Relaxed structures from a DFT study of Al(CH3CH(CH2)CH3) adsorbed on Al-terminated Al3Ta(110)

They can include metastable forms and reference structures, such as a clean host or a free molecule. Learned potentials proposed many of the starting structures, and made any amorphous part.

A slab (Al67C4H9Ta18), relaxed in rev-vdW-DF2 with the first 48 atoms held:
98
Lattice="10.8783 0 0 -2.7196 12.8247 0 0 0 27.5" pbc="T T F"
Al 1.36 2.138 6
Al 4.079 2.138 6
Al 6.799 2.138 6
Al 9.518 2.138 6
Al -1.36 6.412 6
Al 1.36 6.412 6
Al 4.079 6.412 6
Al 6.799 6.412 6
Al -1.36 10.687 6
Al 1.36 10.687 6
Al 4.079 10.687 6
Al 6.799 10.687 6
Al 0 0 7.36
Ta 2.72 0 7.36
Al 5.439 0 7.36
Ta 8.159 0 7.36
Ta 0 4.275 7.36
Al 2.72 4.275 7.36
Ta 5.439 4.275 7.36
Al 8.159 4.275 7.36
Al 0 8.55 7.36
Ta 2.72 8.55 7.36
Al 5.439 8.55 7.36
Ta 8.159 8.55 7.36
Al 1.36 2.138 8.72
Al 4.079 2.138 8.72
Al 6.799 2.138 8.72
Al 9.518 2.138 8.72
Al -1.36 6.412 8.72
Al 1.36 6.412 8.72
Al 4.079 6.412 8.72
Al 6.799 6.412 8.72
Al -1.36 10.687 8.72
Al 1.36 10.687 8.72
Al 4.079 10.687 8.72
Al 6.799 10.687 8.72
Ta 0 0 10.079
Al 2.72 0 10.079
Ta 5.439 0 10.079
Al 8.159 0 10.079
Al 0 4.275 10.079
Ta 2.72 4.275 10.079
Al 5.439 4.275 10.079
Ta 8.159 4.275 10.079
Ta 0 8.55 10.079
Al 2.72 8.55 10.079
Ta 5.439 8.55 10.079
Al 8.159 8.55 10.079
Al 1.358 2.136 11.414
Al 4.077 2.138 11.412
Al 6.802 2.14 11.41
Al 9.518 2.139 11.412
Al -1.361 6.415 11.414
Al 1.361 6.41 11.401
Al 4.079 6.407 11.391
Al 6.8 6.414 11.413
Al -1.359 10.693 11.413
Al 1.365 10.683 11.449
Al 4.073 10.683 11.438
Al 6.8 10.692 11.415
Ta 2.711 0.01 12.769
Ta 8.164 0.013 12.775
Ta -0.005 4.268 12.788
Ta 5.446 4.269 12.785
Ta 2.726 8.511 12.778
Ta 8.16 8.555 12.789
Al -0.001 0.005 13.008
Al 5.437 0.023 12.98
Al 2.72 4.258 13.013
Al 8.16 4.276 13.009
Al -0.005 8.574 12.984
Al 5.45 8.568 12.984
Al 1.331 6.37 14.021
Al 4.109 6.375 14.004
Al 6.807 6.412 14.05
Al 1.363 2.136 14.058
Al 4.074 2.137 14.057
Al 6.801 2.14 14.053
Al 9.517 2.139 14.052
Al 9.515 6.418 14.056
Al -1.37 10.7 14.066
Al 6.803 10.699 14.067
Al 1.333 10.808 14.143
Al 4.093 10.785 14.113
Al 2.653 8.765 15.389
H 5.266 8.066 16.514
H 3.62 6.027 16.651
C 2.623 8.59 17.37
C 5.117 8.197 17.604
C 3.527 6.24 17.734
H 1.621 8.218 17.654
H 5.27 9.263 17.832
H 2.682 9.625 17.752
H 2.531 5.892 18.048
C 3.72 7.729 18.022
H 5.907 7.621 18.111
H 4.286 5.628 18.245
H 3.642 7.86 19.119

A slab (Al67C4H9Ta18), relaxed in rev-vdW-DF2 with the first 48 atoms held:
98
Lattice="10.8783 0 0 -2.7196 12.8247 0 0 0 27.5" pbc="T T F"
Al 1.36 2.138 6
Al 4.079 2.138 6
Al 6.799 2.138 6
Al 9.518 2.138 6
Al -1.36 6.412 6
Al 1.36 6.412 6
Al 4.079 6.412 6
Al 6.799 6.412 6
Al -1.36 10.687 6
Al 1.36 10.687 6
Al 4.079 10.687 6
Al 6.799 10.687 6
Al 0 0 7.36
Ta 2.72 0 7.36
Al 5.439 0 7.36
Ta 8.159 0 7.36
Ta 0 4.275 7.36
Al 2.72 4.275 7.36
Ta 5.439 4.275 7.36
Al 8.159 4.275 7.36
Al 0 8.55 7.36
Ta 2.72 8.55 7.36
Al 5.439 8.55 7.36
Ta 8.159 8.55 7.36
Al 1.36 2.138 8.72
Al 4.079 2.138 8.72
Al 6.799 2.138 8.72
Al 9.518 2.138 8.72
Al -1.36 6.412 8.72
Al 1.36 6.412 8.72
Al 4.079 6.412 8.72
Al 6.799 6.412 8.72
Al -1.36 10.687 8.72
Al 1.36 10.687 8.72
Al 4.079 10.687 8.72
Al 6.799 10.687 8.72
Ta 0 0 10.079
Al 2.72 0 10.079
Ta 5.439 0 10.079
Al 8.159 0 10.079
Al 0 4.275 10.079
Ta 2.72 4.275 10.079
Al 5.439 4.275 10.079
Ta 8.159 4.275 10.079
Ta 0 8.55 10.079
Al 2.72 8.55 10.079
Ta 5.439 8.55 10.079
Al 8.159 8.55 10.079
Al 1.358 2.134 11.409
Al 4.083 2.137 11.41
Al 6.804 2.136 11.412
Al 9.522 2.135 11.412
Al 1.366 6.42 11.431
Al 6.797 6.404 11.411
Al 9.518 6.408 11.417
Al -1.362 10.686 11.413
Al 1.358 10.695 11.391
Al 4.079 10.689 11.396
Al 6.798 10.681 11.413
Al 4.073 6.418 11.481
Ta 2.712 0.008 12.789
Ta 8.166 0.003 12.79
Ta 0.004 4.267 12.779
Ta 5.46 4.254 12.76
Ta 8.153 8.542 12.792
Ta 2.702 8.601 12.767
Al 5.437 0.016 13.008
Al 2.729 4.253 12.969
Al 8.169 4.265 13.004
Al -0.012 8.54 12.986
Al 5.431 8.501 13.003
Al 8.158 12.823 13.008
Al -1.368 10.688 14.05
Al 1.332 10.717 14.008
Al 4.098 10.723 14.007
Al 1.362 2.135 14.051
Al 4.091 2.138 14.055
Al 6.801 2.137 14.055
Al 9.525 2.135 14.052
Al 1.38 6.344 14.099
Al -1.347 6.401 14.066
Al 6.827 6.388 14.066
Al 6.798 10.676 14.051
Al 4.147 6.201 14.239
Al 2.999 8.235 15.376
H 0.246 8.622 16.404
H 1.717 10.644 16.637
C 2.893 8.923 17.233
C 0.374 9.137 17.374
H 3.849 9.441 17.441
H -0.479 9.823 17.501
C 1.709 9.881 17.452
H 2.836 8.085 17.95
H 0.315 8.371 18.165
C 1.832 10.649 18.771
H 2.771 11.221 18.811
H 0.996 11.354 18.903
H 1.826 9.95 19.623

A slab (Al67C4H9Ta18), relaxed in rev-vdW-DF2 with the first 48 atoms held:
98
Lattice="10.8783 0 0 -2.7196 12.8247 0 0 0 27.5" pbc="T T F"
Al 1.36 2.138 6
Al 4.079 2.138 6
Al 6.799 2.138 6
Al 9.518 2.138 6
Al -1.36 6.412 6
Al 1.36 6.412 6
Al 4.079 6.412 6
Al 6.799 6.412 6
Al -1.36 10.687 6
Al 1.36 10.687 6
Al 4.079 10.687 6
Al 6.799 10.687 6
Al 0 0 7.36
Ta 2.72 0 7.36
Al 5.439 0 7.36
Ta 8.159 0 7.36
Ta 0 4.275 7.36
Al 2.72 4.275 7.36
Ta 5.439 4.275 7.36
Al 8.159 4.275 7.36
Al 0 8.55 7.36
Ta 2.72 8.55 7.36
Al 5.439 8.55 7.36
Ta 8.159 8.55 7.36
Al 1.36 2.138 8.72
Al 4.079 2.138 8.72
Al 6.799 2.138 8.72
Al 9.518 2.138 8.72
Al -1.36 6.412 8.72
Al 1.36 6.412 8.72
Al 4.079 6.412 8.72
Al 6.799 6.412 8.72
Al -1.36 10.687 8.72
Al 1.36 10.687 8.72
Al 4.079 10.687 8.72
Al 6.799 10.687 8.72
Ta 0 0 10.079
Al 2.72 0 10.079
Ta 5.439 0 10.079
Al 8.159 0 10.079
Al 0 4.275 10.079
Ta 2.72 4.275 10.079
Al 5.439 4.275 10.079
Ta 8.159 4.275 10.079
Ta 0 8.55 10.079
Al 2.72 8.55 10.079
Ta 5.439 8.55 10.079
Al 8.159 8.55 10.079
Al 4.073 2.13 11.431
Al 6.8 2.142 11.416
Al 9.521 2.146 11.411
Al 1.356 6.413 11.411
Al 4.081 6.415 11.409
Al 6.796 6.415 11.412
Al 9.514 6.413 11.412
Al -1.36 10.686 11.396
Al 1.361 10.679 11.391
Al 4.082 10.689 11.413
Al 6.799 10.693 11.413
Al 1.366 2.131 11.48
Ta 8.165 0.008 12.791
Ta -0.021 4.295 12.76
Ta 5.435 4.283 12.779
Ta 2.727 8.541 12.789
Ta 8.152 8.547 12.79
Ta 0.018 12.773 12.767
Al 0.008 0.048 13.002
Al 5.451 0.009 12.986
Al 2.71 4.296 12.969
Al 8.149 4.285 13.004
Al 0.002 8.534 13.008
Al 5.44 8.551 13.008
Al -1.379 10.652 14.007
Al 1.388 10.657 14.008
Al 4.087 10.686 14.049
Al 6.787 2.149 14.066
Al 4.061 2.207 14.099
Al 9.491 2.161 14.066
Al 1.348 6.412 14.055
Al 4.077 6.414 14.051
Al 6.793 6.415 14.052
Al 9.516 6.412 14.055
Al 6.8 10.698 14.051
Al 1.294 2.345 14.238
Al 2.449 0.313 15.377
H 2.49 12.75 16.397
H 1.021 10.727 16.626
C -0.155 12.444 17.232
C 1.031 11.487 17.444
H -1.109 11.926 17.443
C 2.365 12.231 17.365
H 3.218 11.545 17.486
H 2.625 0.457 17.95
H 5.146 0.169 18.159
H -0.024 10.138 18.8
C 0.913 10.713 18.761
H 1.752 10.011 18.888
H 0.918 11.409 19.615

A slab (Al67C4H9Ta18), relaxed in rev-vdW-DF2 with the first 48 atoms held:
98
Lattice="10.8783 0 0 -2.7196 12.8247 0 0 0 27.5" pbc="T T F"
Al 1.36 2.138 6
Al 4.079 2.138 6
Al 6.799 2.138 6
Al 9.518 2.138 6
Al -1.36 6.412 6
Al 1.36 6.412 6
Al 4.079 6.412 6
Al 6.799 6.412 6
Al -1.36 10.687 6
Al 1.36 10.687 6
Al 4.079 10.687 6
Al 6.799 10.687 6
Al 0 0 7.36
Ta 2.72 0 7.36
Al 5.439 0 7.36
Ta 8.159 0 7.36
Ta 0 4.275 7.36
Al 2.72 4.275 7.36
Ta 5.439 4.275 7.36
Al 8.159 4.275 7.36
Al 0 8.55 7.36
Ta 2.72 8.55 7.36
Al 5.439 8.55 7.36
Ta 8.159 8.55 7.36
Al 1.36 2.138 8.72
Al 4.079 2.138 8.72
Al 6.799 2.138 8.72
Al 9.518 2.138 8.72
Al -1.36 6.412 8.72
Al 1.36 6.412 8.72
Al 4.079 6.412 8.72
Al 6.799 6.412 8.72
Al -1.36 10.687 8.72
Al 1.36 10.687 8.72
Al 4.079 10.687 8.72
Al 6.799 10.687 8.72
Ta 0 0 10.079
Al 2.72 0 10.079
Ta 5.439 0 10.079
Al 8.159 0 10.079
Al 0 4.275 10.079
Ta 2.72 4.275 10.079
Al 5.439 4.275 10.079
Ta 8.159 4.275 10.079
Ta 0 8.55 10.079
Al 2.72 8.55 10.079
Ta 5.439 8.55 10.079
Al 8.159 8.55 10.079
Al 1.355 2.139 11.412
Al 4.076 2.138 11.41
Al 6.801 2.14 11.409
Al 9.515 2.14 11.412
Al -1.359 6.418 11.413
Al 1.36 6.411 11.396
Al 4.081 6.404 11.391
Al 6.801 6.414 11.413
Al -1.358 10.696 11.411
Al 4.073 10.68 11.431
Al 6.8 10.691 11.416
Al 1.366 10.681 11.48
Ta 2.699 0.02 12.76
Ta 8.155 0.008 12.779
Ta -0.007 4.272 12.79
Ta 5.446 4.266 12.789
Ta 2.737 8.499 12.767
Ta 8.164 8.558 12.792
Al 5.43 0.022 12.969
Al 10.868 0.01 13.004
Al 2.721 4.259 13.008
Al 8.16 4.277 13.008
Al 0.008 8.598 13.003
Al 5.451 8.559 12.986
Al 1.341 6.377 14.008
Al 4.107 6.383 14.008
Al 6.806 6.411 14.05
Al 1.357 2.138 14.055
Al 4.068 2.137 14.055
Al 6.796 2.139 14.051
Al 9.512 2.14 14.052
Al -1.359 6.423 14.051
Al -1.387 10.711 14.066
Al 6.787 10.699 14.066
Al 4.06 10.756 14.099
Al 1.293 10.897 14.237
Al 2.443 8.864 15.376
H 5.197 8.482 16.406
H 3.728 6.461 16.651
C 2.55 8.184 17.236
H 1.594 7.667 17.447
C 5.069 7.974 17.379
C 3.735 7.229 17.462
H 5.922 7.29 17.512
H 2.605 9.026 17.949
H 5.127 8.745 18.165
H 2.674 5.896 18.83
C 3.613 6.469 18.786
H 4.45 5.766 18.923
H 3.618 7.174 19.633

A slab (Al67C4H9Ta18), relaxed in rev-vdW-DF2 with the first 48 atoms held:
98
Lattice="10.8783 0 0 -2.7196 12.8247 0 0 0 27.5" pbc="T T F"
Al 1.36 2.138 6
Al 4.079 2.138 6
Al 6.799 2.138 6
Al 9.518 2.138 6
Al -1.36 6.412 6
Al 1.36 6.412 6
Al 4.079 6.412 6
Al 6.799 6.412 6
Al -1.36 10.687 6
Al 1.36 10.687 6
Al 4.079 10.687 6
Al 6.799 10.687 6
Al 0 0 7.36
Ta 2.72 0 7.36
Al 5.439 0 7.36
Ta 8.159 0 7.36
Ta 0 4.275 7.36
Al 2.72 4.275 7.36
Ta 5.439 4.275 7.36
Al 8.159 4.275 7.36
Al 0 8.55 7.36
Ta 2.72 8.55 7.36
Al 5.439 8.55 7.36
Ta 8.159 8.55 7.36
Al 1.36 2.138 8.72
Al 4.079 2.138 8.72
Al 6.799 2.138 8.72
Al 9.518 2.138 8.72
Al -1.36 6.412 8.72
Al 1.36 6.412 8.72
Al 4.079 6.412 8.72
Al 6.799 6.412 8.72
Al -1.36 10.687 8.72
Al 1.36 10.687 8.72
Al 4.079 10.687 8.72
Al 6.799 10.687 8.72
Ta 0 0 10.079
Al 2.72 0 10.079
Ta 5.439 0 10.079
Al 8.159 0 10.079
Al 0 4.275 10.079
Ta 2.72 4.275 10.079
Al 5.439 4.275 10.079
Ta 8.159 4.275 10.079
Ta 0 8.55 10.079
Al 2.72 8.55 10.079
Ta 5.439 8.55 10.079
Al 8.159 8.55 10.079
Al 1.358 2.136 11.414
Al 4.077 2.138 11.412
Al 6.802 2.14 11.41
Al 9.518 2.139 11.412
Al -1.361 6.415 11.414
Al 1.361 6.41 11.401
Al 4.079 6.407 11.391
Al 6.8 6.414 11.413
Al -1.359 10.694 11.413
Al 1.365 10.683 11.449
Al 4.074 10.683 11.437
Al 6.8 10.692 11.416
Ta 2.711 0.01 12.768
Ta 8.163 0.012 12.776
Ta -0.005 4.268 12.788
Ta 5.446 4.269 12.785
Ta 2.726 8.511 12.778
Ta 8.16 8.555 12.789
Al -0.001 0.005 13.008
Al 5.437 0.023 12.98
Al 2.72 4.259 13.013
Al 8.16 4.276 13.009
Al -0.005 8.574 12.985
Al 5.451 8.567 12.984
Al 1.331 6.37 14.021
Al 4.109 6.376 14.005
Al 1.362 2.137 14.057
Al 4.074 2.137 14.057
Al 6.801 2.14 14.053
Al 9.517 2.139 14.052
Al 6.807 6.412 14.05
Al 9.515 6.418 14.056
Al -1.371 10.7 14.066
Al 6.802 10.698 14.067
Al 1.331 10.81 14.144
Al 4.091 10.783 14.112
Al 2.641 8.767 15.388
H 5.252 8.072 16.526
H 3.61 6.03 16.656
C 2.602 8.59 17.369
H 1.6 8.214 17.648
C 5.097 8.205 17.615
C 3.513 6.244 17.739
H 5.245 9.272 17.841
H 2.655 9.625 17.752
H 2.517 5.893 18.05
C 3.7 7.733 18.026
H 5.886 7.633 18.127
H 4.271 5.635 18.254
H 3.616 7.865 19.123
